Relaxed point defects in CdIn2SnP4 (I-42m)

Each is one defect in a periodic cell, named by the atoms that it adds and removes. Nearby atoms may have rearranged, and its site needn't be the most stable one. Unless it was free, the lattice is the bulk crystal's, which may come from another functional.

Cd in place of one P atom (Cd7In12P23Sn6, charge -2, atomic moments summing to 0.5 μB), loosely relaxed in r2SCAN:
48
Lattice="2.9604 -8.8812 -5.8497 2.9604 8.8812 -5.8497 8.8812 -2.9604 5.8497" pbc="T T T"
In 5.948 -2.878 -8.794
In 8.862 0.034 -8.682
In 5.77 2.865 -8.701
P 4.519 -4.392 -7.372
P 7.4 -1.52 -7.199
P 4.361 1.41 -7.131
Sn 5.908 -5.971 -5.908
Cd 2.988 -3.015 -5.825
Cd 8.931 -2.992 -5.767
Sn 5.919 -0.058 -5.802
Cd 4.308 -7.503 -4.442
P 7.401 -4.502 -4.402
P 13.23 -4.469 -4.405
P 7.416 1.428 -4.409
P 4.471 4.501 -4.398
P 4.465 -1.499 -4.34
P 10.434 -1.464 -4.34
In 5.968 2.974 -2.983
In 8.828 -5.971 -2.894
In 5.916 -3.064 -2.916
In 11.838 -2.987 -2.851
In 2.98 0.011 -2.904
In 8.881 -0.028 -2.901
In 11.794 2.995 -2.906
P 10.272 -10.299 -1.511
P 4.359 -4.48 -1.451
P 1.494 -1.495 -1.455
P 4.495 1.541 -1.54
P 7.433 4.423 -1.462
P 7.48 -7.489 -1.361
P 10.319 -4.469 -1.421
P 7.405 -1.544 -1.449
P 10.312 1.507 -1.424
Cd 11.615 5.814 -0.169
Cd 5.935 -5.939 -0.037
Sn 8.878 -2.979 0.011
Sn 2.983 -2.946 -0.005
Cd 5.856 -0.034 -0.016
Sn 8.814 2.928 0.028
Sn 8.958 -8.858 0.096
Cd 11.777 0.029 0.103
P 7.397 -4.417 1.442
P 4.389 -1.513 1.48
P 10.288 -1.518 1.51
P 7.362 1.457 1.46
P 10.328 -7.358 1.564
In 5.894 -2.946 2.879
In 8.882 0.049 2.965

Cd in place of one Sn atom (Cd7In12P24Sn5, charge -2), relaxed in r2SCAN:
48
Lattice="2.9604 -8.8812 -5.8497 2.9604 8.8812 -5.8497 8.8812 -2.9604 5.8497" pbc="T T T"
Cd 5.902 -0.001 -11.659
In 5.987 -2.955 -8.772
In 8.864 -0.062 -8.776
In 5.856 2.941 -8.765
P 4.473 -4.453 -7.31
P 7.384 -1.467 -7.334
P 4.451 1.453 -7.329
Sn 5.916 -5.926 -5.853
Cd 8.838 -2.944 -5.894
Cd 5.921 -0.008 -5.851
Sn 11.806 0.003 -5.855
Cd 2.998 2.925 -5.886
Cd 2.977 -2.933 -5.822
Cd 8.869 2.927 -5.789
Sn 5.927 5.885 -5.849
P 4.466 -7.369 -4.383
P 7.361 -4.458 -4.391
P 13.284 -4.473 -4.358
P 4.451 -1.472 -4.373
P 10.345 -1.453 -4.415
P 7.388 1.45 -4.37
P 4.481 4.427 -4.396
In 8.872 -5.912 -2.928
In 5.853 -2.959 -2.928
In 11.841 -2.895 -2.922
In 2.976 -0.064 -2.927
In 8.873 0.048 -2.936
In 5.986 2.937 -2.934
In 11.845 2.952 -2.913
P 7.408 -7.426 -1.478
P 10.342 -4.41 -1.469
P 7.44 -1.522 -1.476
P 4.409 1.512 -1.468
P 10.331 -10.331 -1.449
P 4.411 -4.463 -1.443
P 1.488 -1.512 -1.415
P 10.35 1.503 -1.423
P 7.436 4.428 -1.429
Sn 8.898 -2.951 -0.006
Cd 5.939 0.001 -0.039
Sn 8.899 2.972 0.004
P 10.317 -7.416 1.425
P 4.442 -1.512 1.423
P 7.429 1.507 1.45
P 7.447 -4.409 1.454
P 10.352 -1.51 1.472
In 5.922 -2.967 2.922
In 8.893 0.002 2.928

Cd in place of one Sn atom (Cd7In12P24Sn5, charge -1, atomic moments summing to 0.6 μB), relaxed in r2SCAN:
48
Lattice="2.9604 -8.8812 -5.8497 2.9604 8.8812 -5.8497 8.8812 -2.9604 5.8497" pbc="T T T"
In 5.962 -2.967 -8.783
In 8.875 -0.041 -8.792
In 5.881 2.951 -8.78
P 7.367 -1.447 -7.364
P 4.468 1.441 -7.358
P 4.468 -4.454 -7.311
Sn 5.923 -5.922 -5.86
Cd 8.825 -2.933 -5.88
Sn 11.81 0.003 -5.856
Cd 3.003 2.911 -5.865
Cd 14.784 -2.956 -5.823
Cd 2.973 -2.942 -5.821
Cd 5.921 -0.008 -5.803
Cd 8.877 2.932 -5.796
Sn 5.928 5.89 -5.847
P 4.468 -7.367 -4.4
P 7.36 -4.451 -4.395
P 13.288 -4.468 -4.375
P 4.443 -1.478 -4.377
P 10.341 -1.449 -4.416
P 7.401 1.463 -4.371
P 4.486 4.424 -4.397
In 8.873 -5.912 -2.929
In 5.857 -2.958 -2.921
In 11.829 -2.921 -2.928
In 2.975 -0.065 -2.916
In 8.87 0.041 -2.92
In 5.98 2.936 -2.921
In 11.848 2.955 -2.907
P 10.332 -10.328 -1.453
P 7.41 -7.421 -1.479
P 10.336 -4.412 -1.464
P 7.438 -1.525 -1.471
P 4.413 1.506 -1.469
P 4.414 -4.459 -1.442
P 1.489 -1.512 -1.414
P 10.356 1.497 -1.424
P 7.431 4.435 -1.431
Sn 8.895 -2.954 0.006
Cd 5.936 -0.003 -0.036
Sn 8.889 2.965 0.017
P 10.314 -7.416 1.429
P 4.443 -1.514 1.426
P 7.443 -4.414 1.458
P 10.358 -1.514 1.471
P 7.422 1.5 1.451
In 5.926 -2.962 2.924
In 8.894 0.002 2.929

Cd in place of one In atom (Cd7In11P24Sn6, charge -1), relaxed in r2SCAN:
48
Lattice="2.9604 -8.8812 -5.8497 2.9604 8.8812 -5.8497 8.8812 -2.9604 5.8497" pbc="T T T"
In 5.926 -2.964 -8.778
P 4.47 -4.464 -7.3
P 7.375 -1.453 -7.307
P 4.467 1.446 -7.302
Sn 5.916 -5.948 -5.85
Sn 5.892 -0.005 -5.859
Cd 2.977 2.937 -5.855
Cd 8.88 -2.958 -5.848
P 4.469 -7.375 -4.407
P 7.368 -4.465 -4.402
P 13.297 -4.462 -4.394
P 4.47 -1.476 -4.387
P 10.394 -1.458 -4.399
P 7.378 1.444 -4.406
P 4.475 4.471 -4.405
In 5.902 -8.87 -2.953
Cd 2.958 -5.926 -2.93
In 8.864 -5.92 -2.928
In 5.913 -2.979 -2.895
In 11.851 -2.952 -2.903
In 2.964 -0.013 -2.929
In 8.89 0.001 -2.933
In 5.93 2.957 -2.941
P 7.408 -7.427 -1.467
P 4.416 -4.421 -1.454
P 10.325 -4.418 -1.461
P 1.51 -1.516 -1.457
P 7.437 -1.5 -1.456
P 4.428 1.503 -1.47
P 10.343 1.504 -1.454
P 7.429 4.413 -1.455
P 10.328 -10.331 -1.443
Sn 8.877 -8.851 0.002
Cd 5.916 -5.902 -0.007
Cd 11.814 -5.932 0.013
Sn 2.995 -2.967 -0.017
Sn 8.88 -2.962 0.002
Cd 0.025 0.005 0.002
Cd 5.923 -0.003 0
Sn 8.889 2.958 -0.001
P 10.325 -7.43 1.454
P 7.424 -4.409 1.463
P 4.419 -1.502 1.463
P 10.332 -1.504 1.465
P 7.426 1.508 1.458
In 8.896 -5.932 2.903
In 5.925 -2.952 2.927
In 8.878 -0.001 2.938

Sn in place of one P atom (Cd6In12P23Sn7, charge -1), loosely relaxed in r2SCAN:
48
Lattice="2.9604 -8.8812 -5.8497 2.9604 8.8812 -5.8497 8.8812 -2.9604 5.8497" pbc="T T T"
In 5.933 -2.908 -8.81
In 8.961 -0.061 -8.684
In 5.859 3.028 -8.684
P 4.495 -4.406 -7.355
P 7.393 -1.506 -7.25
P 4.418 1.465 -7.232
Sn 5.965 -5.873 -5.907
Sn 5.932 -0.007 -5.856
Cd 2.983 -2.963 -5.847
Cd 8.935 -2.965 -5.81
Sn 4.358 -7.488 -4.419
P 13.245 -4.478 -4.426
P 7.421 -4.443 -4.393
P 4.478 -1.449 -4.388
P 10.425 -1.439 -4.379
P 7.406 1.453 -4.422
P 4.472 4.495 -4.411
In 5.951 2.973 -2.977
In 11.813 2.957 -2.952
In 8.867 -5.933 -2.916
In 5.929 -2.977 -2.93
In 11.859 -2.955 -2.908
In 2.977 0.018 -2.927
In 8.888 -0.002 -2.93
P 10.296 -10.327 -1.515
P 10.342 -4.421 -1.454
P 1.508 -1.531 -1.522
P 7.428 -1.501 -1.458
P 4.464 1.542 -1.513
P 7.431 4.417 -1.473
P 7.475 -7.443 -1.402
P 4.409 -4.374 -1.417
P 10.324 1.511 -1.45
Cd 11.71 5.799 -0.168
Sn 8.938 -8.874 0.028
Cd 5.932 -5.917 -0.034
Sn 8.889 -2.956 -0.008
Sn 2.962 -2.915 -0.001
Cd 5.889 0 -0.017
Cd 11.805 0.018 0.046
Sn 8.835 2.935 0.002
P 7.427 -4.414 1.43
P 10.333 -7.381 1.48
P 4.441 -1.521 1.464
P 10.314 -1.502 1.478
P 7.394 1.481 1.456
In 5.921 -2.977 2.885
In 8.885 0.025 2.943

Sn in place of one Cd atom (Cd5In12P24Sn7, charge +2), relaxed in r2SCAN:
48
Lattice="2.9604 -8.8812 -5.8497 2.9604 8.8812 -5.8497 8.8812 -2.9604 5.8497" pbc="T T T"
In 5.975 -2.964 -8.756
In 8.891 -0.055 -8.74
In 5.859 2.98 -8.746
P 4.454 -4.435 -7.315
P 7.368 -1.457 -7.271
P 4.46 1.455 -7.286
Sn 5.932 -5.902 -5.911
Cd 8.869 2.949 -5.867
Sn 2.961 -8.876 -5.845
Cd 8.853 -2.989 -5.826
Sn 5.906 0 -5.827
Sn 11.811 0.01 -5.809
Cd 2.963 2.965 -5.847
Sn 5.942 5.905 -5.801
P 4.446 -7.383 -4.402
P 7.335 -4.491 -4.377
P 13.312 -4.444 -4.407
P 4.444 -1.461 -4.382
P 10.365 -1.468 -4.397
P 7.376 1.459 -4.401
P 4.464 4.458 -4.388
In 2.979 0.049 -2.951
In 11.784 2.95 -2.953
In 8.875 5.859 -2.951
In 8.884 -5.919 -2.937
In 5.912 -2.948 -2.92
In 11.822 -2.911 -2.901
In 8.861 -0.003 -2.933
In 5.931 2.949 -2.93
P 10.36 -10.351 -1.45
P 7.436 -7.437 -1.475
P 4.396 -4.405 -1.466
P 10.344 -4.423 -1.477
P 7.422 -1.504 -1.458
P 4.43 1.497 -1.451
P 10.344 1.485 -1.467
P 1.487 -1.482 -1.443
P 7.411 4.422 -1.449
Sn 8.876 2.941 -0.059
Cd 11.835 -5.901 -0.003
Sn 8.891 -2.958 -0.033
Cd 5.953 0.01 0.001
P 7.429 -4.418 1.415
P 10.338 -1.507 1.435
P 10.334 -7.406 1.453
P 4.445 -1.492 1.465
P 7.452 1.521 1.462
In 8.939 0.019 2.889

Sn in place of one In atom (Cd6In11P24Sn7, charge -1), loosely relaxed in r2SCAN:
48
Lattice="2.9604 -8.8812 -5.8497 2.9604 8.8812 -5.8497 8.8812 -2.9604 5.8497" pbc="T T T"
Sn 5.791 2.915 -8.865
In 5.929 -2.968 -8.775
P 4.493 -4.489 -7.3
P 7.372 -1.459 -7.302
P 4.404 1.339 -7.146
Sn 6.004 -5.965 -5.893
Cd 2.983 -2.925 -5.891
Cd 8.897 -2.949 -5.846
Sn 5.89 -0.08 -5.777
Cd 2.956 2.958 -5.803
Cd 8.879 2.961 -5.843
P 4.573 -7.408 -4.48
P 7.387 -4.46 -4.404
P 13.312 -4.45 -4.388
P 10.415 -1.438 -4.4
P 7.41 1.412 -4.407
P 4.494 4.485 -4.396
P 4.474 -1.55 -4.315
In 5.899 -8.89 -2.957
In 5.972 2.952 -2.976
In 8.859 -5.939 -2.941
In 5.932 -3.024 -2.852
In 11.842 -2.961 -2.898
In 2.976 -0.017 -2.931
In 8.912 -0.005 -2.916
P 7.356 -7.415 -1.509
P 10.31 -4.422 -1.486
P 1.509 -1.506 -1.462
P 4.492 1.491 -1.53
P 7.438 4.412 -1.455
P 10.3 -10.307 -1.421
P 4.389 -4.44 -1.427
P 7.465 -1.512 -1.45
P 10.358 1.518 -1.441
Sn 8.831 -8.8 -0.024
Sn 8.892 -2.975 0.013
Sn 2.993 -2.939 -0.003
Cd 0.021 0.019 -0.008
Cd 5.94 -0.007 -0.013
Sn 8.895 2.964 0.011
P 10.201 -7.233 1.331
P 7.384 -4.377 1.462
P 4.43 -1.477 1.463
P 10.324 -1.511 1.49
P 7.438 1.501 1.461
In 8.841 -5.862 2.91
In 5.902 -2.93 2.922
In 8.869 -0.013 2.953

In in place of one P atom (Cd6In13P23Sn6, charge -2), loosely relaxed in r2SCAN:
48
Lattice="2.9604 -8.8812 -5.8497 2.9604 8.8812 -5.8497 8.8812 -2.9604 5.8497" pbc="T T T"
In 5.937 -2.884 -8.811
In 8.942 -0.039 -8.715
In 5.88 2.994 -8.711
P 4.507 -4.39 -7.368
P 7.406 -1.512 -7.236
P 4.408 1.47 -7.205
Sn 5.916 -5.914 -5.883
Sn 5.936 -0.012 -5.856
Cd 2.988 -2.97 -5.846
Cd 8.948 -2.965 -5.793
In 4.323 -7.53 -4.419
P 7.424 -4.451 -4.405
P 13.242 -4.467 -4.441
P 4.482 -1.451 -4.383
P 10.443 -1.434 -4.372
P 7.417 1.457 -4.428
P 4.477 4.513 -4.414
In 5.959 2.983 -2.986
In 8.845 -5.941 -2.91
In 5.932 -2.999 -2.935
In 11.87 -2.953 -2.894
In 2.985 0.025 -2.922
In 8.891 -0.002 -2.93
P 10.299 -10.331 -1.519
P 10.338 -4.425 -1.455
P 1.504 -1.527 -1.531
P 7.426 -1.504 -1.462
P 4.472 1.561 -1.527
P 7.441 4.424 -1.472
P 7.479 -7.467 -1.395
P 4.398 -4.378 -1.423
P 10.318 1.517 -1.443
Cd 11.717 5.804 -0.174
Cd 5.937 -5.918 -0.062
Sn 8.966 -8.862 0.039
Sn 8.891 -2.955 -0.008
Sn 2.974 -2.901 -0.009
Cd 5.866 -0.003 -0.029
Sn 8.82 2.93 0.02
Cd 11.8 0.028 0.062
P 7.426 -4.418 1.419
P 10.337 -7.367 1.502
P 4.45 -1.528 1.47
P 10.305 -1.498 1.486
P 7.371 1.466 1.46
In 8.85 -5.919 2.897
In 5.93 -2.974 2.877
In 8.882 0.039 2.957

In in place of one P atom (Cd6In13P23Sn6, charge -1, atomic moments summing to 0.5 μB), loosely relaxed in r2SCAN:
48
Lattice="2.9604 -8.8812 -5.8497 2.9604 8.8812 -5.8497 8.8812 -2.9604 5.8497" pbc="T T T"
In 5.958 -2.892 -8.803
In 8.946 -0.133 -8.727
In 5.757 2.994 -8.731
P 4.505 -4.382 -7.377
P 7.401 -1.524 -7.216
P 4.388 1.458 -7.19
Sn 5.941 -5.902 -5.948
Cd 2.992 -2.961 -5.859
Cd 8.934 -2.985 -5.78
Sn 5.938 -0.007 -5.846
In 4.379 -7.467 -4.376
P 7.399 -4.477 -4.405
P 13.246 -4.465 -4.399
P 4.481 -1.454 -4.387
P 10.425 -1.44 -4.367
P 7.423 1.459 -4.427
P 4.486 4.505 -4.408
In 5.982 2.989 -2.986
In 8.851 -5.94 -2.918
In 5.928 -2.997 -2.94
In 11.843 -2.95 -2.88
In 3.003 0.037 -2.935
In 8.889 0.003 -2.924
P 10.32 -10.284 -1.484
P 4.383 -4.422 -1.474
P 10.326 -4.43 -1.451
P 1.546 -1.497 -1.484
P 7.425 -1.51 -1.467
P 4.498 1.556 -1.539
P 7.448 4.433 -1.461
P 7.447 -7.473 -1.443
P 10.332 1.52 -1.441
Cd 11.659 5.767 -0.186
Cd 5.934 -5.922 -0.065
Sn 8.912 -8.846 0.04
Sn 8.886 -2.955 -0.007
Sn 3 -2.943 -0.004
Cd 5.895 0.005 -0.033
Sn 8.842 2.943 0.008
Cd 11.797 0.032 0.075
P 7.421 -4.417 1.423
P 4.489 -1.552 1.45
P 10.3 -7.334 1.474
P 10.304 -1.502 1.488
P 7.393 1.489 1.451
In 8.853 -5.883 2.927
In 5.958 -2.972 2.91
In 8.895 0.054 2.938

In in place of one Cd atom (Cd5In13P24Sn6, charge +1), relaxed in r2SCAN:
48
Lattice="2.9604 -8.8812 -5.8497 2.9604 8.8812 -5.8497 8.8812 -2.9604 5.8497" pbc="T T T"
In 5.946 -2.962 -8.769
In 8.886 -0.026 -8.76
In 5.891 2.969 -8.764
P 4.46 -4.45 -7.31
P 7.371 -1.454 -7.292
P 4.462 1.455 -7.298
Sn 5.925 -5.912 -5.88
Cd 8.875 2.955 -5.86
In 2.961 -8.877 -5.85
Cd 8.867 -2.972 -5.839
Sn 5.912 0 -5.841
Sn 11.827 0.004 -5.833
Cd 2.96 2.961 -5.848
Sn 5.93 5.914 -5.828
P 4.457 -7.378 -4.398
P 7.357 -4.476 -4.388
P 13.303 -4.455 -4.402
P 4.455 -1.457 -4.39
P 10.377 -1.461 -4.396
P 7.375 1.457 -4.399
P 4.463 4.462 -4.394
In 8.884 -5.921 -2.934
In 5.916 -2.955 -2.923
In 11.832 -2.939 -2.915
In 2.969 0.022 -2.938
In 8.871 -0.002 -2.93
In 5.925 2.955 -2.929
In 11.814 2.955 -2.937
In 8.877 5.892 -2.939
P 10.344 -10.343 -1.455
P 7.431 -7.431 -1.465
P 4.404 -4.411 -1.461
P 10.338 -4.418 -1.466
P 7.423 -1.504 -1.457
P 4.42 1.502 -1.454
P 10.339 1.496 -1.46
P 7.417 4.42 -1.453
P 1.496 -1.495 -1.449
Cd 11.837 -5.911 -0.001
Sn 8.883 -2.96 -0.016
Cd 5.935 0.005 0
Sn 8.877 2.953 -0.03
P 7.426 -4.417 1.437
P 10.335 -1.507 1.448
P 10.333 -7.417 1.454
P 4.428 -1.499 1.459
P 7.439 1.512 1.455
In 8.907 0.009 2.909

Sn in place of one In atom (Cd12In23P48Sn13, charge +1), relaxed in r2SCAN:
96
Lattice="-8.8812 -8.8812 -5.8497 8.8812 -8.8812 -5.8497 5.9208 -5.9208 11.6994" pbc="T T T"
P 1.503 -16.241 -10.242
Sn 0.004 -14.801 -8.774
P -1.442 -16.299 -7.311
P 1.449 -13.306 -7.309
Sn 5.925 -11.853 -5.859
Cd 8.865 -8.893 -5.853
Sn 0.041 -17.772 -5.832
Cd -2.969 -14.781 -5.844
Cd 2.976 -14.826 -5.842
Sn -0.035 -11.83 -5.837
Cd -2.958 -8.874 -5.843
P 4.472 -19.215 -4.404
P 1.462 -16.298 -4.381
P -1.461 -13.299 -4.385
P 4.459 -13.292 -4.402
P -4.472 -10.379 -4.402
P 1.465 -10.4 -4.407
P 7.377 -10.398 -4.394
P -1.446 -7.375 -4.4
P 4.46 -7.372 -4.393
In 5.91 -8.895 -2.952
In 2.975 -17.768 -2.925
In 0.001 -14.797 -2.909
In 5.913 -14.808 -2.926
In 8.88 -11.858 -2.927
In -2.968 -11.833 -2.917
In 2.971 -11.838 -2.917
In -5.906 -8.895 -2.898
In 0.001 -8.889 -2.933
In -2.94 -5.922 -2.926
In 2.946 -5.921 -2.924
P 1.51 -13.341 -1.453
P 7.415 -13.349 -1.459
P -1.499 -10.338 -1.456
P 10.339 -10.348 -1.459
P -4.405 -7.422 -1.462
P 1.498 -7.433 -1.463
P -1.492 -4.417 -1.457
P 4.411 -4.418 -1.461
P 1.515 -19.256 -1.446
P -1.497 -16.258 -1.45
P 4.415 -16.266 -1.442
P 4.432 -10.328 -1.446
Cd 5.941 -17.754 -0.002
Sn -2.956 -14.802 -0.002
Sn 2.968 -14.792 0.001
Sn 8.887 -14.796 -0.012
Cd 0.006 -11.839 0.001
Cd 5.924 -11.846 0.007
Sn -2.947 -8.879 -0.001
Sn 2.956 -8.879 -0.004
Cd 0.004 -5.925 -0.001
Sn 2.956 -2.963 0.003
P 1.52 -16.262 1.448
P -1.494 -13.352 1.449
P 7.426 -10.322 1.449
P 4.429 -7.435 1.441
P 4.42 -19.284 1.46
P 7.426 -16.245 1.454
P 4.408 -13.338 1.465
P 10.338 -13.349 1.455
P 1.507 -10.333 1.454
P -1.503 -7.422 1.456
P 1.509 -4.421 1.454
In 8.895 -17.75 2.894
In 0.005 -14.807 2.92
In 5.926 -14.783 2.924
In 11.836 -14.816 2.919
In -2.955 -11.847 2.907
In 2.952 -11.835 2.934
In 8.891 -11.833 2.922
In 0.009 -8.872 2.92
In 5.925 -8.876 2.931
In 2.973 -5.924 2.917
In 2.949 -17.748 2.951
P -1.447 -16.298 4.403
P 4.467 -16.292 4.389
P 10.375 -16.315 4.402
P 1.447 -13.305 4.404
P 7.382 -13.281 4.393
P 13.307 -13.308 4.383
P -1.465 -10.38 4.381
P 4.467 -10.384 4.39
P 1.465 -7.373 4.391
P 4.466 -4.468 4.392
Cd 8.875 -14.798 5.843
Sn 11.831 -11.877 5.825
Sn 0.015 -11.803 5.828
Sn 5.923 -11.832 5.848
Cd 2.97 -8.877 5.842
Cd 8.881 -8.883 5.858
Cd 2.968 -2.968 5.854
P 1.47 -10.388 7.305
P 7.374 -10.382 7.309
P 4.47 -7.375 7.302
In 5.925 -8.872 8.778

In in place of one Sn atom (Cd12In25P48Sn11, charge -1), relaxed in r2SCAN:
96
Lattice="-8.8812 -8.8812 -5.8497 8.8812 -8.8812 -5.8497 5.9208 -5.9208 11.6994" pbc="T T T"
P 1.51 -16.256 -10.237
In -0.032 -14.819 -8.766
P 1.451 -13.311 -7.308
Sn -0.004 -11.863 -5.85
Cd 2.95 -14.815 -5.824
Sn 5.929 -11.832 -5.845
Cd 2.951 -8.9 -5.847
Cd 8.877 -8.878 -5.836
P 4.454 -19.216 -4.386
P 1.462 -16.301 -4.388
P -1.455 -13.31 -4.385
P 4.471 -13.288 -4.404
P -4.454 -10.386 -4.41
P 1.449 -10.406 -4.39
P 7.375 -10.388 -4.387
P -1.459 -7.376 -4.388
P 4.452 -7.386 -4.412
In 2.946 -17.731 -2.93
In 0.032 -14.82 -2.93
In 5.917 -14.793 -2.921
In -2.967 -11.855 -2.929
In 2.967 -11.848 -2.915
In 8.911 -11.83 -2.917
In -5.935 -8.918 -2.919
In -0.002 -8.892 -2.924
In 5.935 -8.848 -2.918
In -2.972 -5.928 -2.915
In 2.965 -5.924 -2.932
P 7.425 -13.34 -1.462
P -1.513 -10.343 -1.454
P 4.427 -10.336 -1.464
P 10.346 -10.349 -1.461
P -4.432 -7.431 -1.459
P 1.507 -7.434 -1.462
P 7.415 -7.416 -1.461
P -1.508 -4.418 -1.455
P 4.408 -4.416 -1.451
P 4.432 -16.261 -1.445
P 1.495 -13.334 -1.44
Cd 5.934 -17.76 0.004
Sn 2.957 -14.806 -0.01
Sn 8.879 -14.787 0.002
Cd -0.005 -11.836 0.013
Cd 5.927 -11.834 0.017
Cd 11.827 -11.835 -0.017
Sn -2.98 -8.888 -0.004
Sn 2.978 -8.882 -0.004
In 8.88 -8.884 0
Cd -0.009 -5.936 -0.007
Cd 5.931 -5.936 -0.015
Sn 2.958 -2.966 0.004
P 4.423 -19.261 1.441
P 1.5 -16.26 1.45
P 4.404 -13.357 1.449
P 1.493 -4.431 1.439
P 7.433 -16.251 1.461
P -1.51 -13.353 1.46
P 10.332 -13.34 1.464
P 1.512 -10.329 1.459
P 7.414 -10.349 1.46
P -1.519 -7.434 1.455
P 4.422 -7.434 1.467
In 2.955 -17.774 2.917
In 8.872 -17.77 2.935
In -0.005 -14.811 2.927
In 5.917 -14.799 2.925
In 11.834 -14.798 2.925
In -2.973 -11.845 2.922
In 2.964 -11.844 2.929
In 8.844 -11.83 2.917
In -0.002 -8.88 2.926
In 5.934 -8.92 2.92
In 2.962 -5.922 2.918
P 4.468 -16.321 4.384
P 10.384 -16.312 4.392
P 1.454 -13.302 4.393
P 7.376 -13.312 4.407
P 13.29 -13.297 4.403
P -1.458 -10.392 4.388
P 4.442 -10.378 4.414
P 10.387 -10.393 4.383
P 1.451 -7.37 4.397
P 7.377 -7.383 4.388
P 4.466 -4.477 4.404
Cd 2.971 -14.806 5.841
Sn -0.009 -11.85 5.85
Sn 5.91 -11.848 5.842
Cd 8.88 -8.891 5.839
Sn 5.929 -5.934 5.842
Sn 11.83 -11.834 5.852
Cd 2.943 -8.878 5.866
P 1.443 -10.394 7.311
P 7.367 -10.393 7.301
P 4.463 -7.372 7.308
In 5.916 -8.884 8.774
P 7.416 -7.428 10.251
